Relaxed structures from a DFT study of interstitial Ni at the C core of the basal 90° Shockley partial in SiC (P63mc)

They can include metastable forms and reference structures, such as a clean host or a free molecule. Learned potentials proposed many of the starting structures, and made any amorphous part.

The defect in the dipole's cell (C448NiSi448, charge +2), relaxed in r2SCAN:
897
Lattice="19.5527 -20.1928 -1.5565 17.7566 20.1928 1.5522 0 0 12.3107" pbc="T T T"
C 8.894 -5.504 -0.073
C 17.578 -17.965 -0.013
Si 19.362 -17.339 -0.007
C 19.454 -15.449 -0.009
Si 15.936 -14.794 -0.011
Si 21.236 -14.819 -0.007
C 15.97 -12.905 -0.012
C 21.284 -12.92 -0.011
Si 14.205 -12.276 -0.013
Si 19.509 -12.285 -0.011
Si 24.85 -12.3 -0.017
C 14.206 -10.402 -0.015
C 19.522 -10.395 -0.012
C 24.865 -10.396 -0.013
Si 12.431 -9.794 -0.017
Si 17.743 -9.765 -0.012
Si 23.083 -9.751 -0.012
Si 28.434 -9.756 -0.015
C 12.415 -7.917 -0.024
C 17.723 -7.873 -0.013
C 23.077 -7.844 -0.01
C 28.443 -7.83 -0.009
Si 8.886 -7.36 -0.042
Si 14.177 -7.289 -0.016
Si 19.492 -7.24 -0.011
Si 24.858 -7.195 -0.009
Si 30.235 -7.203 -0.017
C 14.137 -5.41 -0.015
C 19.439 -5.351 -0.01
C 24.83 -5.285 -0.004
C 30.261 -5.288 -0.021
Si 10.654 -4.899 -0.03
Si 5.404 -4.826 -0.029
Si 15.884 -4.753 -0.011
Si 21.205 -4.705 -0.01
Si 32.08 -4.689 -0.012
Si 26.619 -4.616 0.03
C 10.665 -3.063 -0.023
C 5.485 -2.923 -0.029
C 15.784 -2.86 -0.004
C 21.089 -2.81 -0.013
C 32.162 -2.784 -0.017
Si 3.769 -2.264 0.003
Si 14.008 -2.264 -0.006
Si 19.272 -2.198 -0.008
Si 24.643 -2.114 0.011
Si 30.373 -2.107 -0.029
C 13.802 -0.373 0.022
C 19.059 -0.313 -0.005
C 36.007 -0.304 -0.005
Si 12.028 0.218 0.046
C 26.564 -2.683 0.091
C 3.998 -0.355 0.059
Si 27.169 0.538 0.369
Si 9.505 0.129 1.086
Ni 7.442 0.932 1.299
Si 8.039 -4.891 1.447
C 8.088 -3.022 1.351
Si 25.079 0.536 1.403
C 8.966 2.164 1.412
C 20.226 -17.98 1.536
Si 22.023 -17.356 1.547
C 22.117 -15.465 1.533
C 16.806 -15.432 1.527
Si 18.58 -14.806 1.529
Si 23.911 -14.839 1.532
C 13.326 -12.882 1.527
C 18.623 -12.912 1.527
C 23.953 -12.935 1.524
Si 16.855 -12.281 1.526
Si 22.175 -12.289 1.527
C 11.55 -10.41 1.523
C 16.861 -10.398 1.525
C 22.191 -10.393 1.527
C 27.54 -10.406 1.523
Si 9.774 -9.81 1.52
Si 15.086 -9.778 1.525
Si 20.408 -9.759 1.528
Si 25.76 -9.749 1.526
C 9.767 -7.941 1.506
C 15.066 -7.895 1.522
C 20.393 -7.861 1.528
C 25.763 -7.83 1.529
Si 11.535 -7.332 1.521
Si 16.828 -7.258 1.526
Si 22.168 -7.223 1.529
Si 27.549 -7.184 1.534
C 11.516 -5.466 1.522
C 6.26 -5.449 1.511
C 16.777 -5.372 1.529
C 22.12 -5.33 1.53
C 27.557 -5.267 1.546
Si 13.256 -4.798 1.524
Si 18.532 -4.727 1.529
Si 23.894 -4.674 1.532
Si 29.384 -4.654 1.532
C 2.884 -2.872 1.54
C 13.185 -2.905 1.534
C 18.417 -2.833 1.532
C 23.777 -2.781 1.534
C 29.454 -2.758 1.532
Si 6.368 -2.418 1.518
Si 11.426 -2.342 1.509
Si 16.62 -2.219 1.538
Si 21.942 -2.174 1.531
Si 33.113 -2.173 1.527
C 21.694 -0.292 1.528
C 33.358 -0.281 1.5
Si 19.898 0.329 1.538
Si 35.154 0.337 1.525
Si 29.924 0.395 1.523
C 14.386 2.175 1.547
C 19.727 2.221 1.539
C 24.911 2.388 1.55
Si 10.787 2.75 1.52
Si 16.163 2.822 1.543
Si 21.472 2.866 1.538
Si 31.855 2.894 1.543
C 10.683 4.648 1.531
C 5.246 4.701 1.542
C 16.069 4.711 1.541
C 21.397 4.75 1.543
C 31.921 4.78 1.542
Si 7.049 5.329 1.514
Si 12.477 5.316 1.539
Si 17.842 5.355 1.541
Si 23.148 5.404 1.549
Si 28.426 5.458 1.547
C 7.076 7.236 1.528
C 12.443 7.223 1.54
C 17.799 7.25 1.541
C 23.119 7.284 1.545
C 28.426 7.323 1.541
Si 10.659 7.862 1.538
Si 16.015 7.87 1.541
Si 21.343 7.886 1.542
Si 26.652 7.914 1.546
C 10.659 9.774 1.541
C 16.007 9.764 1.542
C 21.329 9.766 1.54
C 26.645 9.778 1.535
Si 14.23 10.403 1.543
Si 19.558 10.394 1.541
Si 24.868 10.38 1.537
C 14.251 12.308 1.546
C 19.572 12.287 1.542
C 24.868 12.253 1.531
Si 16.039 12.928 1.545
Si 21.346 12.893 1.539
C 16.094 14.823 1.548
C 21.387 14.781 1.539
Si 17.887 15.446 1.547
Si 27.661 -2.092 1.606
C 11.182 -0.448 1.582
C 1.336 -0.318 1.553
C 16.397 -0.333 1.556
Si 3.125 0.307 1.582
Si 14.584 0.283 1.58
C 3.342 2.193 1.557
C 30.082 2.289 1.557
Si 5.142 2.817 1.577
Si 26.662 2.992 1.6
C 26.665 4.848 1.572
C 18.002 17.345 1.554
Si 16.249 17.993 1.551
C 28.155 -0.239 1.736
C 6.758 -0.65 2.011
C 8.217 -0.49 2.512
Si 8.849 -2.409 2.895
Si 8.886 -7.346 3.041
C 8.884 -5.475 3.013
Si 10.631 -4.848 3.044
C 10.597 -2.939 3.047
Si 24.684 -2.118 3.043
C 24.411 -0.236 2.999
C 30.818 -0.249 3.014
Si 22.556 0.361 3.047
Si 7.939 2.792 3.033
C 7.949 4.673 3.038
C 17.572 -17.964 3.067
Si 19.357 -17.338 3.072
C 19.45 -15.447 3.069
Si 15.947 -14.781 3.067
Si 21.234 -14.817 3.07
C 15.977 -12.897 3.067
C 21.282 -12.919 3.067
Si 14.208 -12.278 3.067
Si 19.508 -12.285 3.067
Si 24.852 -12.301 3.062
C 14.208 -10.404 3.064
C 19.521 -10.395 3.067
C 24.866 -10.395 3.065
Si 12.434 -9.798 3.061
Si 17.742 -9.767 3.066
Si 23.083 -9.751 3.066
Si 28.434 -9.754 3.065
C 12.421 -7.927 3.055
C 17.722 -7.874 3.065
C 23.077 -7.844 3.067
C 28.442 -7.829 3.074
Si 14.179 -7.289 3.06
Si 19.491 -7.241 3.067
Si 24.859 -7.196 3.068
Si 30.235 -7.203 3.075
C 14.139 -5.409 3.061
C 19.437 -5.352 3.069
C 24.833 -5.288 3.068
C 30.262 -5.288 3.083
Si 5.404 -4.83 3.066
Si 15.882 -4.749 3.067
Si 21.202 -4.707 3.069
Si 32.086 -4.697 3.073
Si 26.622 -4.619 3.075
C 5.491 -2.945 3.076
C 15.777 -2.855 3.074
C 21.083 -2.815 3.069
C 32.182 -2.802 3.078
C 26.572 -2.687 3.078
Si 3.772 -2.26 3.083
Si 13.992 -2.253 3.082
Si 19.269 -2.199 3.072
Si 30.41 -2.111 3.069
C 3.945 -0.355 3.122
C 13.701 -0.369 3.134
C 19.049 -0.315 3.07
C 35.996 -0.303 3.076
Si 0.489 0.321 3.097
Si 17.255 0.311 3.083
Si 32.559 0.361 3.052
C 6.051 2.135 3.086
C 11.663 2.111 3.087
C 17.073 2.204 3.079
C 22.355 2.247 3.079
C 32.709 2.255 3.076
C 27.526 2.378 3.147
Si 13.467 2.783 3.088
Si 18.83 2.844 3.076
Si 24.072 2.93 3.099
Si 34.481 2.872 3.077
Si 29.276 2.999 3.092
C 13.378 4.678 3.079
C 18.742 4.731 3.079
C 24.031 4.802 3.099
C 29.3 4.852 3.081
Si 9.767 5.293 3.069
Si 15.163 5.336 3.081
Si 20.503 5.374 3.08
Si 25.783 5.445 3.105
Si 31.069 5.436 3.081
C 9.76 7.212 3.075
C 15.122 7.238 3.08
C 20.464 7.263 3.08
C 25.77 7.313 3.089
Si 7.979 7.873 3.072
Si 13.336 7.862 3.081
Si 18.685 7.878 3.08
Si 23.995 7.903 3.083
Si 29.311 7.917 3.08
C 13.332 9.766 3.082
C 18.672 9.765 3.08
C 23.984 9.772 3.077
Si 11.555 10.423 3.081
Si 16.899 10.398 3.081
Si 22.212 10.388 3.078
C 11.569 12.344 3.084
C 16.918 12.297 3.083
C 22.218 12.273 3.077
Si 18.698 12.914 3.082
Si 23.992 12.864 3.069
Si 13.366 12.952 3.083
C 18.751 14.807 3.085
C 13.411 14.851 3.084
Si 20.533 15.419 3.083
Si 15.219 15.466 3.086
C 15.327 17.365 3.088
Si 18.9 17.975 3.095
Si 11.833 0.213 3.191
Si 5.702 0.235 3.254
Si 27.874 0.565 3.442
Si 8.331 0.238 4.363
Si 8.024 -4.87 4.548
C 8.063 -2.984 4.483
Si 29.967 0.541 4.472
C 8.794 2.094 4.519
C 20.225 -17.978 4.61
Si 22.023 -17.353 4.618
C 22.116 -15.462 4.608
C 16.803 -15.434 4.607
Si 18.579 -14.807 4.609
Si 23.91 -14.838 4.605
C 13.323 -12.889 4.605
C 18.623 -12.912 4.607
C 23.952 -12.934 4.601
Si 16.855 -12.28 4.606
Si 22.175 -12.289 4.605
C 11.551 -10.409 4.6
C 16.861 -10.397 4.605
C 22.191 -10.392 4.605
C 27.54 -10.406 4.601
Si 9.775 -9.81 4.595
Si 15.086 -9.776 4.603
Si 20.408 -9.758 4.605
Si 25.76 -9.748 4.604
C 9.768 -7.943 4.579
C 15.065 -7.892 4.601
C 20.394 -7.859 4.605
C 25.761 -7.828 4.608
Si 11.533 -7.328 4.585
Si 16.828 -7.257 4.604
Si 22.171 -7.22 4.606
Si 27.545 -7.175 4.613
C 6.261 -5.459 4.594
C 11.513 -5.458 4.578
C 16.775 -5.372 4.606
C 22.127 -5.324 4.607
C 27.535 -5.243 4.625
Si 13.258 -4.803 4.6
Si 18.531 -4.727 4.607
Si 23.905 -4.667 4.606
Si 29.338 -4.603 4.608
C 2.887 -2.868 4.621
C 13.189 -2.919 4.609
C 18.415 -2.834 4.61
C 23.811 -2.765 4.597
C 29.337 -2.63 4.604
Si 11.431 -2.367 4.628
Si 6.37 -2.302 4.618
Si 16.62 -2.219 4.614
Si 21.953 -2.172 4.601
Si 33.124 -2.174 4.608
C 1.347 -0.318 4.646
C 16.408 -0.332 4.62
C 21.695 -0.292 4.578
C 33.358 -0.282 4.606
Si 14.604 0.285 4.637
Si 19.897 0.328 4.599
Si 35.151 0.337 4.618
Si 25.119 0.388 4.598
C 3.359 2.188 4.643
C 14.401 2.178 4.621
C 19.722 2.22 4.614
C 24.958 2.286 4.631
C 30.14 2.391 4.621
Si 10.698 2.694 4.606
Si 16.169 2.825 4.618
Si 21.465 2.866 4.615
Si 31.889 2.937 4.617
C 10.656 4.621 4.611
C 5.252 4.694 4.624
C 16.074 4.713 4.618
C 21.394 4.752 4.619
C 26.663 4.835 4.647
C 31.94 4.809 4.618
Si 7.055 5.319 4.604
Si 12.46 5.3 4.617
Si 17.844 5.357 4.618
Si 23.142 5.417 4.625
Si 28.426 5.447 4.63
C 7.078 7.232 4.609
C 12.437 7.216 4.617
C 17.8 7.252 4.619
C 23.115 7.292 4.622
C 28.426 7.317 4.621
Si 10.657 7.861 4.616
Si 16.016 7.871 4.618
Si 21.34 7.89 4.619
Si 26.652 7.913 4.624
C 10.658 9.774 4.618
C 16.007 9.765 4.619
C 21.328 9.769 4.617
C 26.645 9.777 4.613
Si 14.231 10.405 4.62
Si 19.557 10.394 4.619
Si 24.87 10.383 4.614
C 14.251 12.311 4.622
C 19.571 12.286 4.62
C 24.869 12.258 4.608
Si 16.039 12.929 4.622
Si 21.345 12.892 4.618
C 16.094 14.824 4.624
C 21.387 14.778 4.619
Si 17.887 15.448 4.625
C 18.001 17.349 4.632
Si 16.246 17.993 4.629
Si 27.379 -2.063 4.673
C 6.591 -0.396 4.745
Si 3.15 0.298 4.683
Si 5.182 2.798 4.658
Si 26.669 2.973 4.674
C 11.027 -0.536 4.833
C 26.894 -0.232 4.798
C 9.492 -0.551 5.527
Si 8.984 -2.383 5.972
C 17.577 -17.965 6.143
Si 19.362 -17.338 6.148
C 19.453 -15.448 6.147
Si 15.936 -14.794 6.145
Si 21.236 -14.818 6.147
C 15.97 -12.905 6.144
C 21.283 -12.919 6.145
Si 14.205 -12.276 6.142
Si 19.509 -12.285 6.145
Si 24.852 -12.302 6.138
C 14.206 -10.402 6.141
C 19.521 -10.395 6.144
C 24.865 -10.396 6.143
Si 12.431 -9.793 6.138
Si 17.743 -9.765 6.143
Si 23.083 -9.751 6.144
Si 28.435 -9.754 6.14
C 12.415 -7.917 6.132
C 17.723 -7.873 6.143
C 23.077 -7.844 6.145
C 28.443 -7.829 6.146
Si 8.885 -7.355 6.115
Si 14.176 -7.286 6.14
Si 19.492 -7.24 6.144
Si 24.858 -7.195 6.147
Si 30.235 -7.203 6.138
C 8.891 -5.498 6.084
C 14.134 -5.407 6.142
C 19.439 -5.351 6.145
C 30.261 -5.288 6.134
Si 10.65 -4.891 6.131
Si 5.405 -4.82 6.132
Si 15.881 -4.751 6.146
Si 21.205 -4.705 6.145
Si 32.08 -4.689 6.143
C 10.657 -3.056 6.141
C 5.488 -2.929 6.135
C 21.089 -2.81 6.142
C 32.162 -2.783 6.138
Si 19.272 -2.198 6.147
Si 30.373 -2.107 6.126
C 19.059 -0.312 6.149
C 24.234 -0.261 6.102
C 30.64 -0.216 6.079
Si 22.492 0.351 6.127
Si 32.491 0.371 6.124
C 11.693 2.121 6.141
C 22.346 2.247 6.15
Si 7.949 2.741 6.109
C 7.956 4.654 6.131
Si 9.763 5.292 6.147
Si 7.98 7.874 6.149
C 24.83 -5.285 6.151
Si 26.619 -4.616 6.186
C 15.78 -2.858 6.152
C 26.564 -2.683 6.246
Si 14 -2.257 6.155
Si 3.783 -2.243 6.166
Si 24.643 -2.114 6.166
C 13.789 -0.368 6.178
C 4.045 -0.345 6.233
C 36.004 -0.304 6.151
Si 12.002 0.229 6.223
Si 0.483 0.323 6.17
Si 17.249 0.311 6.162
C 6.095 2.147 6.199
C 17.071 2.203 6.159
C 32.697 2.257 6.155
C 27.514 2.355 6.226
Si 13.475 2.797 6.152
Si 18.83 2.841 6.156
Si 24.066 2.935 6.153
Si 29.267 2.947 6.175
Si 34.476 2.869 6.159
C 13.384 4.688 6.154
C 18.742 4.729 6.157
C 24.028 4.804 6.157
C 29.293 4.821 6.167
Si 15.166 5.34 6.155
Si 20.503 5.373 6.158
Si 25.783 5.443 6.179
Si 31.062 5.425 6.159
C 9.759 7.214 6.152
C 15.125 7.24 6.157
C 20.464 7.263 6.158
C 25.77 7.311 6.165
Si 13.338 7.862 6.155
Si 18.685 7.877 6.158
Si 23.995 7.902 6.16
Si 29.311 7.919 6.158
C 13.334 9.765 6.157
C 18.672 9.765 6.158
C 23.985 9.772 6.154
Si 11.557 10.418 6.158
Si 16.899 10.398 6.159
Si 22.212 10.388 6.156
C 11.575 12.333 6.162
C 16.918 12.297 6.16
C 22.219 12.271 6.155
Si 13.369 12.949 6.163
Si 18.698 12.915 6.16
Si 23.993 12.861 6.15
C 13.417 14.848 6.166
C 18.751 14.808 6.162
Si 20.533 15.424 6.163
Si 15.222 15.465 6.165
C 15.333 17.364 6.168
Si 18.903 17.976 6.176
Si 5.917 0.251 6.312
Si 27.169 0.538 6.525
Si 9.42 0.21 7.364
C 8.072 -3.026 7.509
Si 8.03 -4.881 7.606
Si 25.079 0.536 7.558
C 8.972 2.1 7.57
C 20.23 -17.98 7.692
Si 22.03 -17.354 7.69
C 22.118 -15.464 7.689
C 16.805 -15.432 7.683
Si 18.579 -14.805 7.684
Si 23.911 -14.844 7.679
C 13.326 -12.882 7.682
C 18.623 -12.912 7.683
C 23.954 -12.939 7.682
Si 16.855 -12.281 7.682
Si 22.175 -12.291 7.683
C 11.55 -10.41 7.678
C 16.861 -10.398 7.681
C 22.192 -10.394 7.683
C 27.541 -10.405 7.678
Si 9.774 -9.809 7.675
Si 15.086 -9.778 7.68
Si 20.408 -9.76 7.683
Si 25.76 -9.749 7.681
C 9.767 -7.94 7.66
C 15.066 -7.894 7.677
C 20.393 -7.862 7.683
C 25.763 -7.83 7.685
Si 11.534 -7.329 7.676
Si 16.828 -7.258 7.681
Si 22.168 -7.223 7.684
Si 27.549 -7.184 7.69
C 6.258 -5.457 7.666
C 11.513 -5.465 7.678
C 16.777 -5.372 7.683
C 22.121 -5.33 7.685
C 27.557 -5.267 7.701
Si 13.249 -4.792 7.68
Si 18.532 -4.726 7.684
Si 23.894 -4.674 7.688
Si 29.384 -4.654 7.687
C 2.883 -2.874 7.693
C 13.174 -2.898 7.692
C 18.418 -2.833 7.686
C 23.777 -2.781 7.69
C 29.454 -2.758 7.688
Si 6.371 -2.365 7.676
Si 11.407 -2.315 7.676
Si 16.62 -2.218 7.692
Si 21.942 -2.174 7.686
Si 33.112 -2.173 7.682
C 11.163 -0.422 7.744
C 1.335 -0.318 7.707
C 16.398 -0.332 7.709
C 21.694 -0.292 7.683
C 33.356 -0.281 7.656
Si 3.132 0.303 7.72
Si 14.584 0.284 7.732
Si 19.898 0.329 7.692
Si 35.151 0.337 7.679
Si 29.924 0.395 7.679
C 3.349 2.195 7.711
C 14.387 2.177 7.701
C 19.727 2.221 7.694
C 30.082 2.289 7.713
C 24.911 2.387 7.705
Si 5.169 2.81 7.703
Si 10.763 2.765 7.669
Si 16.162 2.823 7.698
Si 21.472 2.866 7.693
Si 31.855 2.894 7.699
C 5.246 4.703 7.698
C 10.691 4.662 7.686
C 16.07 4.712 7.695
C 21.397 4.75 7.698
C 26.665 4.848 7.727
C 31.92 4.78 7.698
Si 7.054 5.322 7.667
Si 12.476 5.321 7.693
Si 17.843 5.356 7.696
Si 23.148 5.404 7.704
Si 28.426 5.458 7.702
C 7.077 7.235 7.684
C 12.445 7.228 7.695
C 17.799 7.251 7.696
C 23.119 7.284 7.7
C 28.426 7.323 7.696
Si 10.658 7.86 7.693
Si 16.016 7.871 7.696
Si 21.343 7.886 7.697
Si 26.652 7.914 7.701
C 10.659 9.774 7.697
C 16.007 9.765 7.697
C 21.329 9.766 7.695
C 26.645 9.778 7.69
Si 14.231 10.403 7.698
Si 19.558 10.394 7.696
Si 24.869 10.381 7.692
C 14.251 12.309 7.701
C 19.572 12.286 7.697
C 24.868 12.252 7.686
Si 16.039 12.928 7.7
Si 21.346 12.893 7.695
C 16.094 14.823 7.703
C 21.388 14.779 7.695
Si 17.886 15.446 7.703
C 18.001 17.345 7.71
Si 16.249 17.993 7.707
Si 27.661 -2.092 7.762
Si 26.662 2.992 7.756
C 6.747 -0.527 7.912
C 28.155 -0.239 7.892
C 8.274 -0.523 8.62
Si 8.815 -2.361 9.05
Si 7.949 2.734 9.113
C 17.573 -17.964 9.222
Si 19.358 -17.338 9.226
C 19.451 -15.448 9.224
Si 15.947 -14.781 9.223
Si 21.234 -14.817 9.224
C 15.977 -12.897 9.222
C 21.281 -12.92 9.222
Si 14.208 -12.278 9.222
Si 19.508 -12.285 9.222
Si 24.852 -12.301 9.216
C 14.208 -10.405 9.219
C 19.521 -10.395 9.222
C 24.867 -10.396 9.22
Si 12.434 -9.798 9.216
Si 17.742 -9.767 9.221
Si 23.083 -9.752 9.222
Si 28.434 -9.755 9.22
C 12.421 -7.928 9.209
C 17.722 -7.875 9.22
C 23.077 -7.844 9.223
C 28.442 -7.829 9.229
Si 8.885 -7.346 9.195
Si 14.178 -7.288 9.214
Si 19.491 -7.241 9.222
Si 24.859 -7.196 9.223
Si 30.235 -7.203 9.23
C 8.881 -5.48 9.167
C 14.139 -5.41 9.213
C 19.438 -5.352 9.223
C 24.833 -5.288 9.224
C 30.262 -5.288 9.239
Si 5.404 -4.829 9.212
Si 10.623 -4.839 9.197
Si 15.882 -4.75 9.221
Si 21.203 -4.707 9.224
Si 32.086 -4.697 9.229
Si 26.622 -4.619 9.23
C 5.49 -2.946 9.218
C 10.578 -2.94 9.203
C 15.779 -2.855 9.228
C 21.083 -2.815 9.224
C 32.181 -2.802 9.233
C 26.572 -2.687 9.233
Si 3.775 -2.258 9.228
Si 13.994 -2.252 9.233
Si 19.27 -2.199 9.226
Si 24.684 -2.118 9.198
Si 30.41 -2.111 9.225
C 19.05 -0.315 9.225
C 35.993 -0.302 9.23
C 24.411 -0.236 9.155
C 30.818 -0.249 9.17
Si 0.484 0.322 9.243
Si 17.256 0.311 9.236
Si 22.556 0.361 9.202
Si 32.559 0.361 9.207
C 6.071 2.126 9.224
C 11.672 2.118 9.236
C 17.073 2.204 9.234
C 22.355 2.247 9.234
C 32.709 2.255 9.232
Si 13.467 2.786 9.24
Si 18.83 2.844 9.232
Si 34.48 2.872 9.232
Si 29.276 2.999 9.247
C 7.954 4.648 9.181
C 13.381 4.681 9.234
C 18.742 4.731 9.234
C 29.3 4.852 9.237
Si 9.764 5.288 9.218
Si 15.164 5.337 9.235
Si 20.503 5.374 9.236
Si 31.069 5.436 9.236
C 9.759 7.211 9.231
C 15.124 7.239 9.235
C 20.464 7.263 9.236
C 25.77 7.313 9.244
Si 7.98 7.875 9.224
Si 13.337 7.864 9.235
Si 18.685 7.878 9.235
Si 23.995 7.902 9.238
Si 29.31 7.918 9.235
C 13.333 9.768 9.237
C 18.672 9.765 9.235
C 23.984 9.771 9.232
Si 11.555 10.423 9.236
Si 16.899 10.398 9.236
Si 22.212 10.387 9.233
C 11.569 12.344 9.24
C 16.918 12.297 9.238
C 22.218 12.27 9.232
Si 18.697 12.914 9.237
Si 23.991 12.862 9.225
Si 13.366 12.952 9.238
C 18.751 14.806 9.24
C 13.411 14.851 9.24
Si 20.533 15.421 9.236
Si 15.218 15.466 9.241
C 15.325 17.365 9.243
Si 18.902 17.976 9.248
C 3.962 -0.353 9.261
C 13.713 -0.368 9.288
Si 5.748 0.237 9.267
Si 11.849 0.217 9.327
C 27.526 2.378 9.302
Si 24.072 2.93 9.255
C 24.031 4.802 9.254
Si 25.783 5.445 9.26
Si 27.874 0.565 9.597
Si 8.343 0.222 10.427
C 8.056 -3.008 10.639
Si 29.967 0.541 10.627
C 8.804 2.091 10.642
Si 9.775 -9.812 10.75
C 9.768 -7.945 10.734
Si 11.534 -7.329 10.738
C 6.257 -5.462 10.746
C 11.514 -5.461 10.729
Si 8.022 -4.879 10.701
Si 6.369 -2.324 10.744
C 21.695 -0.292 10.733
Si 10.707 2.693 10.743
Si 7.062 5.319 10.734
C 20.228 -17.979 10.763
Si 22.024 -17.352 10.77
C 22.117 -15.464 10.762
C 16.803 -15.434 10.762
Si 18.579 -14.807 10.764
Si 23.91 -14.841 10.758
C 13.323 -12.889 10.761
C 18.623 -12.913 10.762
C 23.954 -12.938 10.754
Si 16.855 -12.281 10.762
Si 22.175 -12.29 10.759
C 11.551 -10.41 10.755
C 16.861 -10.398 10.761
C 22.192 -10.394 10.76
C 27.54 -10.407 10.755
Si 15.086 -9.777 10.758
Si 20.409 -9.759 10.76
Si 25.76 -9.748 10.759
C 15.065 -7.892 10.755
C 20.395 -7.86 10.761
C 25.762 -7.829 10.763
Si 16.828 -7.258 10.759
Si 22.171 -7.22 10.761
Si 27.545 -7.175 10.768
C 16.776 -5.373 10.76
C 22.127 -5.324 10.762
C 27.535 -5.243 10.78
Si 13.259 -4.807 10.752
Si 18.532 -4.727 10.762
Si 23.905 -4.667 10.761
Si 29.338 -4.603 10.764
C 2.884 -2.87 10.77
C 13.196 -2.925 10.761
C 18.417 -2.834 10.765
C 23.811 -2.765 10.753
C 29.337 -2.63 10.76
Si 11.438 -2.38 10.764
Si 16.622 -2.219 10.767
Si 21.953 -2.172 10.756
Si 33.123 -2.174 10.764
Si 27.379 -2.063 10.828
C 6.588 -0.421 10.804
C 1.341 -0.319 10.792
C 16.413 -0.333 10.775
C 33.358 -0.282 10.762
Si 3.132 0.3 10.792
Si 14.613 0.285 10.787
Si 19.897 0.328 10.754
Si 35.151 0.338 10.773
Si 25.119 0.388 10.754
C 3.373 2.187 10.797
C 14.402 2.178 10.775
C 19.722 2.22 10.769
C 24.958 2.286 10.786
C 30.14 2.391 10.776
Si 5.195 2.793 10.751
Si 16.17 2.826 10.773
Si 21.465 2.865 10.77
Si 31.889 2.937 10.773
Si 26.668 2.974 10.83
C 10.658 4.621 10.765
C 5.26 4.683 10.782
C 16.074 4.714 10.773
C 21.394 4.752 10.774
C 26.663 4.835 10.803
C 31.94 4.809 10.774
Si 12.462 5.301 10.769
Si 17.845 5.357 10.773
Si 23.142 5.416 10.78
Si 28.426 5.447 10.785
C 7.079 7.231 10.758
C 12.437 7.216 10.772
C 17.8 7.252 10.774
C 23.115 7.292 10.777
C 28.426 7.317 10.776
Si 10.657 7.862 10.768
Si 16.017 7.871 10.774
Si 21.34 7.889 10.775
Si 26.652 7.913 10.779
C 10.659 9.775 10.774
C 16.007 9.765 10.775
C 21.328 9.768 10.773
C 26.645 9.776 10.767
Si 14.231 10.405 10.775
Si 19.557 10.394 10.774
Si 24.87 10.382 10.769
C 14.251 12.311 10.777
C 19.57 12.285 10.775
C 24.869 12.255 10.763
Si 16.039 12.929 10.777
Si 21.344 12.891 10.772
C 16.093 14.824 10.779
C 21.386 14.776 10.773
Si 17.886 15.447 10.779
C 17.999 17.347 10.785
Si 16.245 17.993 10.784
C 11.059 -0.547 10.965
C 26.894 -0.232 10.953
C 9.534 -0.561 11.6
Si 8.99 -2.409 12.101
C 30.641 -0.216 12.234
Si 5.747 0.264 12.228
Si 8.006 2.807 12.187
C 24.234 -0.261 12.258
Si 0.485 0.324 12.324
Si 17.25 0.31 12.318
Si 22.492 0.351 12.283
Si 32.492 0.371 12.28
C 11.692 2.109 12.294
C 17.071 2.203 12.315
C 22.346 2.247 12.305
C 32.697 2.257 12.31
Si 13.481 2.795 12.305
Si 18.83 2.841 12.312
Si 24.066 2.934 12.308
Si 29.267 2.947 12.33
Si 34.476 2.869 12.314
C 7.957 4.679 12.276
C 13.383 4.685 12.31
C 18.742 4.729 12.313
C 24.028 4.804 12.312
C 29.293 4.821 12.323
Si 9.774 5.3 12.298
Si 15.167 5.339 12.31
Si 20.503 5.373 12.314
Si 25.783 5.443 12.334
Si 31.062 5.425 12.314
C 9.762 7.215 12.308
C 15.124 7.239 12.312
C 20.464 7.262 12.314
C 25.77 7.311 12.32
Si 7.979 7.873 12.302
Si 13.337 7.861 12.31
Si 18.685 7.877 12.313
Si 23.995 7.902 12.316
Si 29.311 7.918 12.313
C 13.334 9.764 12.313
C 18.672 9.765 12.313
C 23.984 9.771 12.31
Si 11.557 10.418 12.313
Si 16.899 10.398 12.314
Si 22.211 10.387 12.311
C 11.575 12.332 12.318
C 16.918 12.297 12.316
C 22.217 12.27 12.31
Si 13.369 12.949 12.318
Si 18.697 12.914 12.314
Si 23.991 12.859 12.303
C 13.417 14.848 12.322
C 18.75 14.807 12.317
Si 20.532 15.42 12.312
Si 15.222 15.465 12.32
C 15.333 17.364 12.324
Si 18.9 17.973 12.326
C 6.114 2.127 12.384
C 27.514 2.355 12.381
